Relaxed structures: amorphous SiO2/HfO2 with an oxide layer of 75% Ga and 25% Ac

Each slab has the added oxide between SiO2 below and HfO2 above. Learned potentials melted, quenched and relaxed it. DFT then relaxed only its middle, for up to 12 steps.

A slab (Ac2Ga6Hf24O108Si24), relaxed in r2SCAN:
164
Lattice="10.5 0 0 0 10.5 0 0 0 29" pbc="T T F"
O 8.34 2.939 5.149
O 9.342 5.638 5.388
O 2.795 9.296 5.579
O 4.373 0.968 5.737
O 0.444 3.66 5.747
O 0.24 7.899 5.713
Si 9.357 4.074 5.835
O 2.63 5.498 5.853
O 7.881 7.636 6.109
O 5.598 9.187 6.159
O 5.832 3.13 6.277
Si 9.432 7.019 6.256
Si 4.148 9.952 6.284
O 2.979 3.093 6.354
O 5.072 6.774 6.447
Si 1.805 4.212 6.479
Si 1.552 8.604 6.452
Si 4.413 2.364 6.585
Si 7.42 2.819 6.557
Si 6.339 7.835 6.723
Si 3.541 6.37 6.902
O 8.438 3.956 7.233
O 2.469 7.542 7.316
O 0.802 9.751 7.315
O 7.462 1.465 7.49
O 9.897 6.681 7.796
O 1.189 4.68 7.936
O 3.784 10.035 7.877
O 4.423 2.023 8.174
O 3.766 5.393 8.176
O 6.7 7.83 8.301
O 9.77 1.144 8.541
Si 0.62 0.262 8.555
O 1.883 1.278 8.555
Si 3.447 0.871 8.738
Si 0.252 5.694 8.797
Si 8.202 1.289 8.945
Si 4.032 5.462 9.753
O 0.904 6.798 9.839
O 8.12 10.348 9.775
O 8.027 2.52 9.919
O 9.654 5.214 9.92
O 4.564 7.026 9.89
Si 6.076 7.628 9.9
O 0.357 9.847 9.865
O 5.38 4.537 10.014
O 3.767 0.84 10.332
Si 9.389 9.591 10.527
O 9.142 7.997 10.632
O 2.835 4.961 10.66
O 6.959 6.488 10.699
Si 10.031 6.649 10.754
O 5.996 8.831 11.021
Si 6.28 5.121 11.227
O 6.098 1.762 11.381
Si 7.473 2.575 11.433
Si 4.581 1.29 11.672
O 7.433 4.139 11.755
O 9.568 10.16 12.021
O 10.279 6.128 12.224
O 3.886 2.641 12.346
Ac 1.445 4.03 12.306
O 8.498 1.995 12.524
O 5.246 5.196 12.483
Si 5.689 9.178 12.627
O 4.657 10.469 12.6
Si 9.583 0.92 12.991
O 0.536 1.684 13.197
Si 4.504 3.944 13.267
O 4.979 7.97 13.537
O 7.01 9.548 13.462
O 3.206 4.63 13.911
Ga 10.119 6.422 14.009
O 0.744 7.831 14.069
O 5.634 3.258 14.166
O 10.436 4.577 14.214
O 9.402 0.408 14.534
O 8.584 7.02 14.9
Ga 0.688 0.977 14.979
O 1.853 10.15 15.018
Hf 4.533 7.129 15.236
Si 1.412 8.608 15.299
Ac 7.93 9.303 15.553
Ga 6.306 3.723 15.748
O 2.784 7.791 15.684
Ga 9.927 3.774 15.762
O 8.057 4.325 15.934
O 0.177 2.168 16.28
O 5.372 5.381 16.284
Ga 8.615 6.045 16.431
O 5.629 8.289 16.459
O 0.236 8.693 16.457
O 6.149 2.189 16.724
O 10.325 5.338 16.712
O 8.652 7.163 17.89
O 1.422 0.107 18.135
O 9.274 0.044 18.228
O 3.939 3.474 18.197
O 3.76 7.006 18.206
O 4.425 0.035 18.329
O 9.27 3.389 18.317
O 1.263 3.532 18.334
Hf 4.966 5.271 18.35
Hf 5.329 1.932 18.444
Hf 0.19 8.964 18.438
Hf 0.165 1.747 18.491
Hf 5.193 8.586 18.48
O 0.858 7.003 18.598
Hf 0.081 5.125 18.712
O 6.375 3.943 18.945
O 6.172 6.75 19.091
O 6.957 9.129 19.324
O 6.966 1.491 19.566
Hf 2.805 0.07 19.732
Hf 7.956 7.266 19.746
Ga 8.169 0.035 19.82
Hf 8.011 3.278 19.798
Hf 2.668 3.486 19.816
Hf 2.511 7.025 19.833
O 1.572 1.72 20.022
O 1.614 8.904 19.962
O 9.014 5.335 20.115
O 1.504 5.21 20.194
O 4.018 5.252 20.209
O 4.086 8.718 20.223
O 9.343 8.764 20.185
O 9.399 1.699 20.253
O 4.091 1.823 20.251
O 2.898 0.021 21.892
O 8.149 0.021 21.882
O 2.898 3.52 21.891
O 8.15 3.52 21.882
O 2.9 7.019 21.893
O 8.151 7.019 21.881
O 0.176 0.015 22.083
O 5.424 0.015 22.087
O 0.177 3.517 22.082
O 5.424 3.515 22.087
O 0.178 7.017 22.08
O 5.425 7.014 22.085
Hf 4.311 1.766 22.379
Hf 9.563 1.766 22.367
Hf 4.311 5.265 22.378
Hf 9.563 5.266 22.366
Hf 4.313 8.765 22.377
Hf 9.564 8.765 22.366
Hf 1.646 0.014 23.475
Hf 6.9 0.014 23.469
Hf 1.646 3.515 23.474
Hf 6.9 3.514 23.469
Hf 1.646 7.015 23.474
Hf 6.9 7.014 23.468
O 8.193 1.768 23.839
O 8.193 5.267 23.837
O 2.941 8.768 23.848
O 8.192 8.767 23.836
O 0.5 1.766 23.895
O 2.941 1.769 23.851
O 5.754 1.765 23.9
O 0.499 5.267 23.896
O 2.941 5.266 23.85
O 5.753 5.265 23.899
O 0.499 8.764 23.896
O 5.753 8.764 23.9

A slab (Ac2Ga6Hf24O108Si24), relaxed in r2SCAN:
164
Lattice="10.5 0 0 0 10.5 0 0 0 29" pbc="T T F"
O 6.88 1.986 5.327
O 9.453 3.037 5.317
O 0.9 5.006 5.421
O 8.8 5.603 5.542
O 7.811 8.13 5.562
O 8.746 0.333 5.7
O 3.539 5.602 5.718
O 6.226 5.941 5.821
Si 8.409 1.913 5.903
Si 9.922 4.499 5.937
O 1.839 7.519 5.931
O 4.389 0.881 5.98
O 4.967 3.49 6.026
Si 2.026 5.938 6.184
Si 7.684 6.596 6.164
O 10.185 8.838 6.25
O 2.057 10.131 6.232
Si 5.539 1.998 6.25
Si 4.941 5.082 6.337
Si 8.664 9.329 6.311
Si 1.22 8.806 6.674
Si 3.386 0.126 7.021
O 8.416 2.32 7.474
O 10.035 4.465 7.566
O 3.985 9.291 7.707
O 5.978 1.661 7.796
O 1.813 5.718 7.785
O 7.998 6.759 7.778
O 8.048 9.364 7.831
O 4.933 5.23 7.94
O 3.024 1.074 8.265
O 1.264 8.725 8.295
O 1.68 3.224 8.363
Si 0.859 4.606 8.48
O 5.887 7.891 8.489
Si 7.259 2.281 8.59
Si 7.469 8.053 8.63
Si 4.512 8.521 9.008
Si 2.777 2.356 9.189
O 6.719 3.689 9.252
Si 5.231 4.368 9.259
O 4.148 3.204 9.38
O 3.576 7.274 9.429
O 10.464 0.139 9.565
O 7.917 1.384 9.747
Si 0.764 9.224 9.74
O 0.261 4.888 9.943
O 7.713 7.936 10.211
O 4.729 9.498 10.302
O 10.213 8.165 10.367
Si 9.25 0.813 10.48
O 2.345 1.898 10.636
O 5.057 5.364 10.578
Si 3.741 6.352 10.742
O 1.95 9.219 10.879
O 2.514 5.354 10.964
Si 8.861 8.503 11.182
O 9.894 1.931 11.39
Si 0.95 5.152 11.367
O 8.7 10.086 11.376
O 5.322 1.177 11.739
Si 5.123 10.121 11.757
Ga 1.105 2.038 11.894
O 3.711 7.413 11.976
O 0.265 6.286 12.195
Si 2.63 8.617 12.231
O 0.907 3.853 12.356
O 6.179 9.227 12.51
O 8.805 7.935 12.709
O 3.628 9.887 12.8
Ac 5.743 3.02 13.057
O 1.752 1.199 13.345
O 1.667 8.237 13.43
Ga 10.495 7.39 13.604
Ga 7.204 8.34 13.671
O 7.86 2.372 13.784
Si 2.989 0.49 14.058
O 6.61 6.698 14.083
O 2.902 3.883 14.216
Ga 1.153 4.224 14.172
O 4.173 1.476 14.546
Si 8.979 2.189 14.921
O 10.044 3.532 14.918
O 0.558 5.879 14.914
O 9.927 0.886 14.984
O 10.072 8.296 15.133
O 5.408 4.142 15.304
O 7.358 9.257 15.298
O 2.358 10.124 15.303
Hf 5.871 6.128 15.791
Ga 0.897 0.655 16.049
Hf 3.506 3.118 15.981
O 4.541 7.744 16.002
O 7.781 5.097 16.056
Hf 9.668 5.099 16.315
Ac 1.974 7.621 16.3
O 8.209 2.308 16.356
Ga 5.868 8.964 16.473
O 1.894 2.108 16.553
O 2.634 4.815 16.71
Hf 8.893 8.69 16.665
Hf 6.745 3.476 16.978
O 6.991 7.539 17.15
O 9.817 6.945 17.315
O 0.15 9.977 17.359
O 4.959 2.691 17.483
O 5.849 10.299 17.634
O 5.742 5.329 17.681
O 10.199 3.901 17.815
Hf 1.686 4.427 18.426
O 1.54 6.431 18.468
O 8.454 9.311 18.599
O 7.403 3.422 18.828
Hf 6.543 6.574 19.136
O 3.091 3.512 19.312
O 8.361 6.059 19.311
Hf 6.719 10.32 19.365
Hf 10.046 10.349 19.4
O 8.417 1.13 19.548
Hf 4.998 3.256 19.524
Hf 10.225 6.712 19.475
Hf 9.257 3.032 19.598
O 0.343 1.669 19.828
O 6.134 8.446 19.927
O 5.712 1.45 20.04
O 0.298 4.811 20.046
O 0.331 8.56 19.991
O 5.705 5.035 20.122
O 4.439 3.233 21.67
O 9.688 3.228 21.662
O 4.439 6.733 21.669
O 9.687 6.732 21.662
O 4.44 10.236 21.67
O 9.689 10.233 21.666
O 1.719 3.235 21.857
O 6.968 3.236 21.864
O 1.718 6.733 21.862
O 6.968 6.737 21.869
O 1.72 10.232 21.861
O 6.969 10.238 21.864
Hf 0.604 1.483 22.143
Hf 0.606 4.982 22.144
Hf 0.606 8.483 22.146
Hf 5.853 1.486 22.153
Hf 5.856 4.986 22.154
Hf 5.857 8.487 22.152
Hf 3.19 3.233 23.253
Hf 8.444 3.233 23.251
Hf 3.192 6.732 23.254
Hf 8.446 6.733 23.254
Hf 3.192 10.233 23.253
Hf 8.443 10.235 23.253
O 4.489 1.483 23.63
O 9.742 1.484 23.622
O 4.49 4.984 23.628
O 9.742 4.981 23.619
O 4.49 8.483 23.625
O 9.742 8.478 23.622
O 2.047 1.486 23.669
O 7.298 1.486 23.678
O 2.047 4.983 23.674
O 7.3 4.984 23.68
O 2.047 8.484 23.675
O 7.3 8.489 23.679

A slab (Ac2Ga6Hf24O108Si24), relaxed in r2SCAN:
164
Lattice="10.5 0 0 0 10.5 0 0 0 29" pbc="T T F"
O 8.882 0.385 5.051
O 0.942 1.291 5.144
O 3.593 0.827 5.278
O 0.524 9.231 5.273
O 6.196 0.616 5.363
O 0.556 6.672 5.505
Si 10.387 0.167 5.63
O 7.774 2.646 5.844
O 2.601 3.229 5.786
Si 7.65 1.052 5.896
Si 2.325 1.642 5.887
O 9.667 4.363 6.002
O 2.803 8.039 6.01
Si 1.197 8.036 6.126
O 5.389 7.23 6.193
Si 4.857 0.524 6.261
O 7.023 5.058 6.266
Si 8.195 3.984 6.623
O 4.294 5.002 6.597
Si 0.125 5.529 6.571
Si 5.708 5.776 6.854
Si 4.173 8.086 6.87
Si 2.924 4.26 7.001
O 4.696 9.592 6.963
O 10.269 0.291 7.241
O 1.544 5.079 7.231
O 7.701 0.554 7.448
O 2.305 1.253 7.49
O 4.858 1.587 7.519
O 9.619 6.216 7.665
O 0.794 8.129 7.723
O 8.791 8.791 8.145
O 8.339 3.732 8.219
Si 8.999 10.402 8.151
Si 3.509 1.893 8.397
O 3.242 3.494 8.406
O 5.988 5.991 8.442
O 3.883 7.493 8.364
Si 9.894 7.629 8.402
Si 5.04 6.939 9.384
Si 8.863 4.126 9.661
O 9.177 0.301 9.756
O 3.41 1.093 9.761
O 10.414 3.688 9.752
O 8.566 5.68 10.021
O 10.301 7.492 9.969
O 5.741 8.253 10.045
O 4.471 6.123 10.625
O 7.886 3.44 10.721
Si 9.524 6.512 11.009
Ga 3.056 0.212 11.21
Ga 0.971 4.03 11.158
Si 8.753 0.059 11.339
O 7.334 9.789 11.335
O 2.616 4.615 11.396
Si 5.999 8.949 11.474
O 5.911 2.083 11.564
Si 3.433 5.891 11.843
O 4.843 10.169 11.764
O 10.46 5.481 11.88
Si 7.376 2.633 11.976
O 8.472 1.453 12.144
O 8.691 7.314 12.086
O 2.67 7.286 12.211
O 9.769 9.81 12.339
O 3.481 1.665 12.413
O 0.783 2.818 12.539
Si 5.041 1.168 12.566
O 2.051 10.075 12.561
O 5.871 8.029 12.759
O 4.303 5.527 13.217
O 7.319 3.53 13.333
Ga 9.518 8.304 13.357
Ga 2.216 8.459 13.529
Hf 1.782 1.501 13.69
Ac 9.65 4.221 13.904
O 5.546 1.261 14.039
Ga 4.922 7.107 13.961
O 0.587 8.475 14.411
Ac 5.198 3.655 14.739
O 8.726 7.199 14.654
O 0.174 2.141 14.924
O 3.021 2.364 14.949
O 3.5 7.931 14.879
O 6.194 6.449 15.163
O 1.904 0.075 15.257
O 0.347 5.592 15.319
Si 7.44 7.454 15.524
O 7.013 9.021 15.537
Ga 0.61 9.477 16.122
Hf 3.295 1.004 16.533
Si 0.023 1.957 16.505
O 4.966 2.108 16.54
Si 0.264 6.435 16.633
O 4.488 9.818 16.713
O 9.962 0.429 16.845
O 10.186 7.98 16.89
O 9.464 3.08 17.011
Hf 3.57 7.865 17.04
O 4.289 5.968 17.11
O 1.805 6.52 17.234
O 7.588 7.193 17.178
O 1.532 2.055 17.253
Hf 6.368 9.449 17.334
O 1.999 9.338 17.504
O 6.38 4.122 17.583
O 7.018 0.796 17.782
O 9.826 5.742 17.813
Hf 6.023 6.023 18.069
O 5.329 7.967 18.16
Hf 5.793 2.358 18.28
O 3.816 1.37 18.683
Hf 8.886 0.626 18.826
Hf 9.299 3.985 18.875
Hf 9.151 7.595 18.855
Hf 2.049 5.812 19.14
O 7.631 9.206 19.13
O 10.088 9.521 19.1
O 10.253 2.054 19.209
O 3.299 4.123 19.191
O 3.116 7.652 19.212
Hf 1.813 2.437 19.269
O 7.713 2.533 19.343
O 7.836 5.883 19.378
O 0.744 4.277 19.458
Hf 1.508 9.123 19.458
O 0.571 7.245 19.633
O 1.892 0.558 20.035
O 5.348 5.906 20.183
O 5.321 2.417 20.38
O 5.218 9.481 20.477
Hf 4.007 0.626 20.837
O 8.671 0.579 20.921
O 8.779 4.135 20.957
Hf 4.328 7.701 21.028
O 8.711 7.689 20.963
O 2.912 2.529 21.113
Hf 4.291 4.161 21.052
O 2.928 5.901 21.088
O 2.864 9.225 21.116
Hf 7.225 2.402 21.333
Hf 7.224 5.905 21.332
Hf 7.224 9.403 21.336
O 6.334 0.653 21.958
O 0.31 2.393 21.989
O 6.336 4.153 21.951
O 0.309 5.899 21.992
O 6.334 7.653 21.959
O 0.308 9.397 22.001
Hf 9.746 0.651 22.705
Hf 9.748 4.151 22.692
Hf 9.746 7.651 22.701
O 3.387 0.649 22.878
Hf 2.06 2.398 22.925
O 3.389 4.153 22.877
Hf 2.061 5.9 22.927
O 3.391 7.651 22.889
Hf 2.061 9.397 22.931
O 8.53 5.895 23.048
O 8.532 2.401 23.052
O 8.53 9.397 23.058
O 1.021 0.651 23.774
O 1.021 4.146 23.765
O 1.02 7.645 23.773

A slab (Ac2Ga6Hf24O108Si24), relaxed in r2SCAN:
164
Lattice="10.5 0 0 0 10.5 0 0 0 29" pbc="T T F"
O 8.595 2.858 5.308
O 0.786 3.398 5.484
O 10.207 0.818 5.572
O 5.875 2.416 5.629
O 2.65 5.409 5.647
O 3.262 2.797 5.783
O 1.741 9.798 5.848
Si 10.053 2.413 5.91
O 3.583 8.041 5.856
O 4.184 0.282 6.068
Si 7.246 3.088 6.209
Si 2.167 3.931 6.188
Si 4.482 1.883 6.314
O 9.866 8.601 6.266
O 5.073 6.066 6.42
Si 3.209 9.513 6.444
Si 0.245 10.005 6.383
O 7.181 4.684 6.492
Si 3.532 6.531 6.46
O 7.477 7.368 6.458
Si 6.567 6.095 6.995
Si 8.673 8.107 7.291
O 10.048 2.59 7.52
O 7.49 2.323 7.618
O 2.063 4.099 7.822
O 4.572 2.184 7.903
O 2.935 6.519 7.981
O 3.147 9.309 8.046
O 0.291 10.341 7.973
O 8.343 9.506 8.085
Si 8.811 2.454 8.54
O 6.499 6.269 8.616
O 8.938 7.068 8.56
Si 2.335 5.307 8.893
Si 9.527 10.202 8.982
Si 4.053 2.505 9.399
O 8.897 3.799 9.434
O 9.033 1.162 9.453
O 3.166 1.074 9.613
Si 7.645 6.875 9.586
Si 2.99 9.943 9.567
O 3.438 4.035 9.666
O 1.61 5.884 10.17
O 7.056 8.213 10.25
O 5.415 2.346 10.305
O 9.638 9.376 10.346
O 1.601 9.64 10.343
O 3.936 8.889 10.441
O 8.014 5.869 10.765
Si 8.8 4.464 10.903
O 6.886 0.155 11.203
Si 0.405 9.141 11.303
Si 5.824 1.357 11.518
O 10.231 4.888 11.568
Si 0.834 6.032 11.602
O 0.417 7.566 11.644
Si 6.994 9.079 11.615
O 4.434 0.563 11.827
O 8.089 3.451 11.855
Si 4.101 8.424 11.971
O 3.806 6.84 12.265
O 5.626 8.627 12.435
O 8.169 8.67 12.611
O 0.362 9.917 12.713
O 6.063 2.075 12.921
O 3.482 4.107 13.119
O 1.629 5.854 13.053
O 3.166 9.351 13.091
Si 3.958 0.413 13.336
Si 3.26 5.721 13.326
Ga 7.43 3.086 13.45
O 2.791 1.533 13.582
Si 2.896 3.036 14.225
Ga 1.331 9.744 14.185
Ga 8.249 8.502 14.382
O 4.897 0.131 14.54
O 8.802 2.596 14.582
O 6.798 4.19 14.789
O 3.752 6.006 14.855
O 1.554 3.439 15.034
O 9.174 7.046 15.041
O 8.35 10.195 15.084
Ga 9.51 1.065 15.253
O 0.754 0.56 15.358
O 3.893 2.981 15.528
O 1.764 8.604 15.547
Ac 4.494 8.687 15.749
O 6.941 8.215 15.779
Ac 0.773 6.043 15.863
Hf 5.202 4.436 16.019
Hf 8.084 3.406 16.427
Ga 8.01 6.885 16.62
O 9.889 4.172 16.713
O 2.994 0.443 16.795
O 8.659 1.485 16.941
Hf 1.985 2.33 16.898
O 6.901 5.473 16.982
O 6.178 3.093 17.149
Hf 7.634 10.067 17.157
Hf 1.264 9.793 17.347
O 5.632 10.314 17.279
O 9.706 9.364 17.369
O 9.517 6.465 17.63
O 0.642 1.214 17.818
O 4.465 4.864 17.874
O 1.604 4.189 17.97
O 4.354 7.802 18.076
O 1.262 7.899 18.199
O 7.633 8.143 18.33
O 3.177 2.292 18.518
Hf 4.239 0.532 18.611
O 8.243 3.787 18.652
Hf 10.136 4.529 18.792
Hf 6.382 4.432 18.896
O 7.824 0.283 18.994
Hf 9.714 7.976 19.046
O 2.644 9.909 19.02
Ga 5.958 8.004 19.105
Hf 9.589 1.019 19.208
Hf 3.305 4.207 19.328
Hf 2.932 7.89 19.469
O 5.26 3.037 19.734
O 2.671 6.018 19.731
O 5.939 6.253 19.742
O 0.013 9.782 19.738
O 10.495 2.795 19.757
O 10.451 6.241 19.816
O 5.301 9.616 19.771
O 4.062 1 21.362
O 9.312 1.006 21.356
O 4.058 4.504 21.359
O 9.307 4.506 21.357
O 4.061 8.004 21.362
O 9.31 7.997 21.359
O 6.59 1 21.548
O 6.585 4.5 21.55
O 1.338 0.999 21.558
O 1.336 4.5 21.562
O 1.337 7.994 21.56
O 6.587 8.001 21.55
Hf 0.223 2.749 21.843
Hf 5.472 2.749 21.84
Hf 0.221 6.247 21.849
Hf 5.471 6.25 21.839
Hf 0.225 9.747 21.843
Hf 5.471 9.751 21.844
Hf 2.809 0.998 22.947
Hf 8.059 1 22.939
Hf 2.81 4.498 22.948
Hf 8.056 4.499 22.941
Hf 2.809 7.997 22.949
Hf 8.056 7.999 22.941
O 4.102 2.749 23.313
O 9.35 2.752 23.312
O 9.351 6.249 23.321
O 4.105 6.25 23.316
O 4.102 9.752 23.319
O 9.351 9.753 23.309
O 1.66 2.748 23.374
O 6.909 2.75 23.366
O 1.662 6.247 23.38
O 6.909 6.25 23.365
O 1.66 9.746 23.372
O 6.91 9.751 23.367

A slab (Ac2Ga6Hf24O108Si24), relaxed in r2SCAN:
164
Lattice="10.5 0 0 0 10.5 0 0 0 29" pbc="T T F"
O 2.804 2.815 5.339
O 8.186 3.61 5.32
O 4.209 0.537 5.55
O 5.684 2.677 5.486
O 9.304 6.249 5.577
O 7.726 0.898 5.704
O 0.268 4.088 5.66
O 0.856 7.983 5.761
Si 4.201 2.12 5.912
Si 7.235 2.443 5.995
Si 9.264 4.665 5.993
O 8.827 8.846 6.003
O 6.186 9.282 5.982
O 3.549 8.567 6.07
Si 1.425 3.113 6.231
Si 9.853 7.605 6.313
Si 4.667 9.713 6.371
Si 7.643 9.903 6.396
O 0.707 1.694 6.624
Si 2.077 8.446 6.745
O 1.689 9.894 7.35
O 4.124 2.274 7.518
O 8.797 4.752 7.548
O 7.365 2.613 7.617
O 1.978 3.761 7.616
Si 0.971 0.713 7.907
O 10.065 7.369 7.939
O 2.145 7.383 7.978
O 4.688 10.034 7.959
O 7.71 10.076 8.006
Si 2.926 2.761 8.485
Si 7.881 3.848 8.535
O 10.11 0.345 8.67
O 6.496 4.696 8.709
O 1.993 1.491 8.915
Si 0.854 7.152 8.942
O 4.086 5.784 9.149
O 6.392 7.201 9.258
Si 8.703 10.336 9.268
O 1.343 5.7 9.594
Si 5.68 5.774 9.56
Si 4.638 10.002 9.594
O 3.065 3.529 9.9
O 8.581 8.871 9.935
O 8.299 3.42 9.998
Si 2.836 5.192 10.021
O 3.461 8.988 10.146
O 4.316 0.985 10.181
O 0.912 8.195 10.183
O 6.042 9.535 10.241
Si 7.084 8.282 10.273
O 8.428 0.918 10.433
Si 2.059 9.032 10.992
O 1.549 0.053 11.144
Ga 2.817 1.311 11.111
O 5.691 5.357 11.132
Si 8.456 2.335 11.208
O 3.114 5.443 11.591
O 7.282 7.567 11.657
O 9.756 2.966 11.927
Si 4.587 5.297 12.316
O 9.557 5.744 12.294
O 7.369 2.152 12.409
O 2.308 8.48 12.522
O 2.954 2.098 12.718
Ga 8.6 7.237 12.803
Si 9.823 4.294 12.948
O 4.804 3.899 13.088
O 4.678 6.414 13.433
O 0.772 3.96 13.619
Ga 3.771 7.929 13.575
Si 4.166 2.578 13.709
O 9.891 8.215 13.715
Si 7.013 1.445 13.828
O 7.312 10.353 13.79
O 4.931 9.244 13.901
O 5.383 1.574 14.028
O 8.68 4.127 14.073
O 1.191 0.475 14.182
O 7.241 7.733 14.175
Hf 1.025 9.041 14.394
Si 6.427 9.131 14.475
Hf 1.422 2.382 14.586
O 2.598 7.768 15.017
O 3.354 2.677 15.114
O 7.561 2.046 15.24
O 0.018 2.331 16.018
Hf 8.798 3.689 15.983
Ac 8.71 7.8 16.057
O 6.547 9.32 16.118
O 0.369 8.976 16.23
O 9.579 5.493 16.277
Ga 2.733 6.565 16.404
O 1.808 5.029 16.545
Ac 5.721 1.816 17.044
O 7.147 4.051 17.21
O 4.242 6.71 17.548
O 1.725 7.311 17.829
O 4.692 10.248 17.841
O 4.559 3.768 17.856
O 6.851 7.161 17.908
Hf 0.264 1.723 18.036
O 9.694 3.579 17.961
Hf 0.429 5.41 17.968
O 9.577 0.005 18.063
O 9.769 7.2 18.142
Ga 5.915 8.856 18.085
O 1.736 0.256 18.21
Hf 5.792 5.367 18.16
Hf 0.561 8.984 18.381
O 1.749 2.88 18.538
O 7.367 1.794 19.017
O 7.387 9.165 19.225
Hf 3.27 3.667 19.4
O 2.016 5.354 19.443
Hf 3.135 7.059 19.406
Hf 3.391 10.406 19.381
Ga 8.387 0.235 19.537
Hf 8.36 3.579 19.467
Hf 8.333 7.183 19.515
O 7.206 5.274 19.612
O 4.171 1.778 19.808
O 4.637 8.641 19.771
O 2.087 8.809 19.765
O 9.808 1.879 19.905
O 9.728 5.31 19.87
O 4.573 5.427 19.87
O 9.791 8.751 19.994
O 3.355 0.067 21.533
O 8.606 0.061 21.534
O 3.352 3.556 21.53
O 8.602 3.564 21.533
O 3.357 7.062 21.529
O 8.605 7.06 21.534
O 0.632 0.06 21.731
O 5.885 0.061 21.724
O 0.63 3.562 21.729
O 5.88 3.559 21.727
O 0.633 7.06 21.723
O 5.883 7.062 21.73
Hf 4.766 1.81 22.017
Hf 10.018 1.81 22.017
Hf 4.769 5.31 22.013
Hf 10.016 5.311 22.017
Hf 4.771 8.812 22.015
Hf 10.019 8.81 22.017
Hf 2.104 0.06 23.119
Hf 7.354 0.06 23.117
Hf 2.104 3.559 23.116
Hf 7.351 3.559 23.117
Hf 2.105 7.059 23.112
Hf 7.355 7.06 23.12
O 0.956 1.811 23.544
O 3.397 1.812 23.493
O 6.205 1.81 23.543
O 8.646 1.813 23.488
O 0.957 5.313 23.542
O 3.399 5.309 23.483
O 6.206 5.31 23.542
O 8.648 5.312 23.492
O 0.958 8.808 23.543
O 3.399 8.812 23.485
O 6.207 8.814 23.545
O 8.649 8.81 23.49

A slab (Ac2Ga6Hf24O108Si24), relaxed in r2SCAN:
164
Lattice="10.5 0 0 0 10.5 0 0 0 29" pbc="T T F"
O 7.322 1.73 5.279
O 6.641 9.567 5.358
O 9.236 10.458 5.387
O 7.495 7.1 5.545
O 0.609 8.67 5.503
O 7.77 4.581 5.596
O 1.306 0.767 5.747
Si 7.697 0.242 5.831
O 10.034 6.24 5.81
O 4.83 7.526 5.946
O 2.22 6.694 6.004
Si 0.179 10.134 6.042
Si 6.352 8.117 6.09
O 3.028 2.708 6.217
Si 7.357 3.101 6.185
Si 8.454 5.959 6.187
O 4.219 4.967 6.307
Si 0.727 7.261 6.304
Si 3.73 6.478 6.571
O 5.844 3.1 6.802
Si 1.938 1.7 6.919
Si 4.263 3.494 6.973
O 8.655 2.882 7.114
O 7.672 0.173 7.465
O 0.671 2.4 7.72
O 6.643 8.289 7.673
O 0.143 10.117 7.672
O 8.443 6.073 7.82
O 0.541 7.594 7.905
O 2.887 0.908 8.006
O 3.634 6.554 8.168
Si 9.725 2.888 8.301
Si 7.491 9.409 8.474
O 3.903 3.24 8.566
Si 0.024 8.908 8.753
O 10.012 4.357 8.936
O 8.91 8.823 8.99
Si 3.464 1.783 9.258
Si 9.095 5.639 9.255
O 9.331 1.837 9.42
Si 4.019 6.83 9.699
O 6.665 9.831 9.789
O 4.635 0.91 9.913
O 5.63 6.774 9.977
O 0.901 9.246 10.004
O 7.802 5.212 10.167
O 9.919 6.676 10.218
O 3.417 8.256 10.195
O 2.416 1.939 10.493
O 3.431 5.608 10.608
Si 5.899 0.372 10.747
O 6.82 1.766 10.824
Ga 8.747 1.519 11.012
Si 6.631 5.971 10.961
Si 2.081 8.741 10.982
O 5.732 4.626 11.542
O 8.781 10.329 11.597
O 1.49 7.446 11.739
Si 10.467 6.855 11.767
Si 2.026 1.183 11.891
O 2.294 10.072 11.85
Si 4.114 5.177 11.998
O 0.518 1.695 12.214
Ga 6.669 3.019 12.184
O 5.607 10.325 12.219
O 7.096 6.777 12.256
O 8.477 2.655 12.528
O 10.318 5.547 12.634
O 9.665 8.049 12.623
O 3.365 3.952 12.669
Si 8.977 9.487 12.921
O 4.38 6.379 12.99
O 2.986 1.532 13.157
O 5.512 2.607 13.446
Ga 9.838 1.867 13.584
Si 3.918 2.753 13.621
Ga 5.98 6.778 13.752
O 7.705 9.207 13.88
Ga 6.002 10.014 13.985
O 9.854 10.48 13.982
Ac 9.393 6.067 14.745
O 5.426 8.322 14.685
O 6.866 5.624 14.845
O 9.779 2.684 15.186
O 3.675 3.034 15.187
O 5.314 0.582 15.272
O 0.146 8.147 15.536
O 3.049 8.374 15.882
O 1.128 5.556 15.955
Hf 9.588 9.794 15.962
O 7.89 0.452 16.111
Si 4.585 7.99 16.088
O 4.769 6.404 16.35
Hf 4.939 2.02 16.541
Ac 1.469 3.22 16.465
O 6.822 3.135 16.593
Hf 1.583 7.293 16.703
Hf 6.344 5.208 16.816
Hf 8.591 2.238 16.905
O 8.355 5.822 17.01
O 8.384 8.635 17.091
O 10.452 0.636 17.168
O 3.111 1.561 17.426
O 5.299 8.692 17.393
O 9.839 3.509 17.746
O 4.659 3.993 17.651
Hf 7.001 10.017 17.865
O 5.448 0.821 18.149
O 0.118 7.597 18.174
Hf 8.489 7.08 18.543
O 2.627 7.492 18.52
O 8.288 0.946 18.582
O 6.529 6.231 18.589
O 1.737 4.237 18.816
Hf 3.618 0.604 19.129
O 1.688 10.22 19.225
Hf 10.237 0.62 19.298
Hf 3.634 4.216 19.306
Hf 5.23 7.653 19.346
O 7.093 8.601 19.304
Ga 10.432 4.166 19.466
Hf 1.22 8.269 19.673
O 9.521 5.776 19.834
O 9.792 9.302 19.941
O 4.253 9.351 19.928
O 3.901 2.366 19.974
O 9.993 2.439 20.028
O 4.239 5.965 19.973
O 0.392 0.645 21.587
O 5.641 0.646 21.576
O 0.391 4.144 21.584
O 5.639 4.149 21.577
O 0.393 7.649 21.582
O 5.641 7.645 21.575
O 3.114 0.649 21.769
O 8.366 0.646 21.777
O 3.11 4.146 21.768
O 8.365 4.148 21.776
O 3.115 7.647 21.776
O 8.363 7.65 21.771
Hf 4.23 2.398 22.056
Hf 9.482 2.397 22.068
Hf 4.227 5.896 22.058
Hf 9.478 5.9 22.062
Hf 4.23 9.399 22.056
Hf 9.482 9.397 22.067
Hf 1.648 0.646 23.168
Hf 6.894 0.645 23.163
Hf 1.644 4.145 23.166
Hf 6.891 4.146 23.163
Hf 1.644 7.646 23.167
Hf 6.891 7.646 23.161
O 0.349 2.398 23.544
O 5.598 2.399 23.53
O 0.346 5.901 23.535
O 5.594 5.897 23.533
O 0.352 9.396 23.542
O 5.598 9.398 23.531
O 2.793 2.397 23.585
O 8.039 2.397 23.589
O 2.788 5.893 23.587
O 8.036 5.899 23.586
O 2.794 9.4 23.586
O 8.04 9.394 23.59
